Relaxed point defects in La2Zr2O5SSe (Cmcm)

Each is one defect in a periodic cell, named by the atoms that it adds and removes. Nearby atoms may have rearranged, and its site needn't be the most stable one. Unless it was free, the lattice is the bulk crystal's, which may come from another functional.

N in place of one O atom (La16NO39S8Se8Zr16, charge -1), loosely relaxed in r2SCAN:
88
Lattice="-11.4885 0 0 -5.7443 0 11.4857 -2.8721 12.2826 -5.7428" pbc="T T T"
La -8.602 10.215 -4.299
La -2.864 10.224 -4.303
S -11.483 11.099 -4.316
S -5.726 11.11 -4.312
O -12.919 8.612 -2.868
O -10.025 8.629 -2.916
O -4.299 8.629 -2.866
O -7.16 8.663 -2.877
Se -8.582 11.251 -1.458
Zr -8.62 4.168 -1.436
Zr -2.871 4.168 -1.437
O -8.623 6.103 -1.428
O -2.87 6.122 -1.434
Zr -14.355 8.078 -1.431
Zr -8.659 8.076 -1.394
La -11.448 10.243 -1.407
La -5.756 10.279 -1.441
Se -14.36 11.2 -1.435
O -12.924 3.647 0.001
O -10.055 3.634 0.002
O -7.177 3.645 0.003
O -4.31 3.652 0.003
O -12.964 8.632 0.014
O -7.142 8.632 -0.028
O -4.306 8.624 -0.008
N -10.054 8.662 -0.009
Se -11.485 1.07 1.442
Se -5.748 1.087 1.431
La -8.622 1.983 1.432
La -2.861 1.986 1.435
Zr -11.487 4.194 1.433
Zr -5.746 4.204 1.432
O -11.484 6.124 1.431
O -5.744 6.151 1.429
Zr -11.443 8.099 1.39
Zr -5.748 8.114 1.428
La -14.352 10.221 1.442
La -8.644 10.188 1.404
S -17.229 11.099 1.429
S -11.514 11.149 1.459
O -12.923 3.646 2.867
O -10.054 3.647 2.868
O -7.177 3.655 2.864
O -4.309 3.655 2.862
O -15.799 8.627 2.873
O -10.077 8.632 2.92
O -7.187 8.611 2.873
O -12.942 8.665 2.888
S -8.616 1.198 4.304
S -2.868 1.192 4.308
La -11.49 2.045 4.304
La -5.74 2.054 4.308
Zr -14.358 4.171 4.303
Zr -8.618 4.168 4.306
O -14.348 6.125 4.291
O -8.622 6.123 4.31
Zr -14.349 8.083 4.291
Zr -8.624 8.079 4.308
La -17.241 10.285 4.294
La -11.5 10.275 4.301
Se -14.374 11.218 4.308
Se -8.619 11.201 4.309
O -15.796 3.657 5.746
O -12.922 3.658 5.745
O -10.057 3.654 5.746
O -7.177 3.657 5.745
O -15.801 8.633 5.717
O -12.925 8.621 5.738
O -7.181 8.631 5.735
O -10.041 8.628 5.755
Se -11.494 1.082 7.174
Se -5.74 1.082 7.176
La -14.36 1.986 7.175
La -8.616 1.984 7.179
Zr -11.491 4.204 7.178
Zr -5.744 4.202 7.177
O -17.225 6.151 7.17
O -11.498 6.151 7.191
Zr -17.221 8.113 7.172
Zr -11.497 8.114 7.192
O -15.802 3.644 8.607
O -12.924 3.647 8.606
O -10.056 3.656 8.609
O -7.178 3.655 8.609
S -14.36 1.18 10.047
S -8.623 1.195 10.05
La -11.491 2.051 10.043
La -17.238 2.04 10.051

N in place of one O atom (La16NO39S8Se8Zr16, charge +1), loosely relaxed in r2SCAN:
88
Lattice="-11.4885 0 0 -5.7443 0 11.4857 -2.8721 12.2826 -5.7428" pbc="T T T"
S -11.49 11.136 -4.388
La -2.894 10.217 -4.3
La -8.622 10.264 -4.33
S -5.758 11.085 -4.31
O -12.953 8.644 -2.856
O -7.226 8.586 -2.829
O -4.349 8.645 -2.841
O -10.108 8.67 -2.81
La -11.524 10.412 -1.625
Zr -8.615 8.177 -1.453
Se -8.575 11.212 -1.47
Zr -8.61 4.238 -1.441
Zr -2.858 4.171 -1.441
O -2.896 6.116 -1.449
O -8.698 6.217 -1.376
Zr -14.385 8.062 -1.412
La -5.737 10.32 -1.43
Se -14.376 11.195 -1.42
O -12.913 3.609 -0.02
O -10.027 3.633 -0.028
O -4.292 3.619 -0.019
O -7.169 3.672 -0.025
O -4.393 8.629 -0.016
O -13.104 8.49 0.123
O -7.273 8.63 0.061
N -10.408 9.268 0.309
S -11.215 10.656 1.13
Se -11.48 1.066 1.429
Se -5.732 1.081 1.411
La -8.597 1.993 1.399
La -2.863 1.969 1.406
Zr -11.467 4.154 1.412
Zr -5.727 4.179 1.414
O -11.407 6.09 1.358
O -5.745 6.13 1.428
Zr -5.764 8.071 1.448
La -14.398 10.144 1.432
S -17.167 11.124 1.437
Zr -11.595 8.026 1.547
La -8.463 10.303 1.489
O -10.031 3.628 2.846
O -7.158 3.638 2.843
O -4.289 3.639 2.85
O -12.904 3.639 2.852
O -15.814 8.592 2.885
O -7.179 8.637 2.9
O -10.136 8.539 3.012
O -12.972 8.636 2.953
S -8.598 1.192 4.311
S -2.85 1.182 4.293
La -11.466 2.04 4.303
La -5.719 2.049 4.289
Zr -14.34 4.151 4.288
Zr -8.594 4.175 4.27
O -14.352 6.109 4.321
O -8.582 6.121 4.29
Zr -8.624 8.064 4.32
La -11.479 10.212 4.349
La -17.228 10.292 4.311
Se -14.338 11.19 4.283
Se -8.63 11.194 4.331
Zr -14.397 8.053 4.355
O -15.771 3.639 5.738
O -12.898 3.623 5.74
O -10.03 3.679 5.734
O -7.153 3.677 5.727
O -15.807 8.633 5.774
O -12.94 8.622 5.773
O -10.049 8.619 5.793
O -7.189 8.63 5.766
Se -11.377 1.022 7.168
Se -5.745 1.093 7.169
La -14.322 1.992 7.179
La -8.585 2.149 7.153
Zr -11.484 4.21 7.166
Zr -5.702 4.209 7.164
O -17.209 6.157 7.177
O -11.498 6.152 7.181
Zr -17.261 8.1 7.186
Zr -11.488 8.097 7.201
O -15.768 3.673 8.601
O -12.912 3.666 8.6
O -10.035 3.664 8.587
O -7.161 3.676 8.589
S -8.602 1.125 9.955
S -14.347 1.171 10.02
La -17.21 2.039 10.029
La -11.484 2.039 10.025

N in place of one O atom (La16NO39S8Se8Zr16, atomic moments summing to 0.5 μB), loosely relaxed in r2SCAN:
88
Lattice="-11.4885 0 0 -5.7443 0 11.4857 -2.8721 12.2826 -5.7428" pbc="T T T"
La -2.918 10.248 -4.279
S -11.502 11.128 -4.299
S -5.785 11.096 -4.268
La -8.649 10.215 -4.247
O -12.996 8.68 -2.859
O -7.255 8.596 -2.799
O -4.359 8.642 -2.828
O -10.141 8.621 -2.732
O -8.393 6.081 -1.657
Zr -8.567 4.161 -1.483
La -11.592 10.425 -1.465
Zr -2.851 4.206 -1.449
O -2.879 6.162 -1.433
Zr -8.698 7.982 -1.359
Zr -14.392 8.109 -1.411
La -5.807 10.272 -1.409
Se -14.447 11.248 -1.418
Se -8.69 11.177 -1.368
O -10.008 3.616 -0.033
O -7.149 3.649 -0.014
O -12.896 3.687 -0.035
O -4.288 3.676 -0.008
O -4.358 8.638 0.024
O -12.942 8.707 -0.01
O -7.309 8.616 0.079
O -10.218 7.162 0.171
N -11.003 6.23 0.953
Zr -11.394 4.3 1.347
Se -11.488 1.106 1.438
Se -5.722 1.08 1.442
La -8.602 2.007 1.418
La -2.84 2.067 1.42
Zr -5.734 4.222 1.42
Zr -11.483 8.246 1.428
S -17.239 11.122 1.44
S -11.495 11.086 1.445
O -5.766 6.173 1.454
Zr -5.792 8.123 1.473
La -14.399 10.241 1.457
La -8.592 10.339 1.525
O -10.012 3.685 2.844
O -4.293 3.683 2.846
O -12.887 3.787 2.836
O -7.155 3.667 2.857
O -15.833 8.646 2.913
O -12.955 8.593 2.913
O -10.037 8.701 2.879
O -7.188 8.679 2.933
S -8.619 1.21 4.303
S -2.869 1.223 4.278
La -11.478 2.118 4.27
La -5.729 2.08 4.297
Zr -14.34 4.202 4.284
Zr -8.599 4.208 4.285
O -14.392 6.152 4.336
O -8.607 6.161 4.311
Zr -14.391 8.097 4.341
Zr -8.64 8.108 4.338
La -17.256 10.304 4.342
Se -14.374 11.198 4.337
La -11.506 10.293 4.351
Se -8.637 11.244 4.361
O -15.79 3.671 5.732
O -12.906 3.67 5.731
O -10.038 3.682 5.73
O -7.164 3.672 5.732
O -15.824 8.648 5.807
O -12.966 8.636 5.787
O -10.091 8.638 5.765
O -7.214 8.649 5.778
Se -11.463 1.076 7.155
Se -5.736 1.108 7.176
La -14.34 2.001 7.154
La -8.602 2.031 7.171
Zr -11.471 4.213 7.167
Zr -5.726 4.224 7.163
O -17.256 6.176 7.198
O -11.49 6.161 7.184
Zr -17.272 8.127 7.231
Zr -11.54 8.111 7.226
O -12.892 3.596 8.579
O -15.779 3.662 8.586
O -10.034 3.664 8.593
O -7.17 3.672 8.589
S -14.342 1.172 10.034
S -8.606 1.185 10.045
La -11.461 2.043 10.039
La -17.218 2.078 10.044
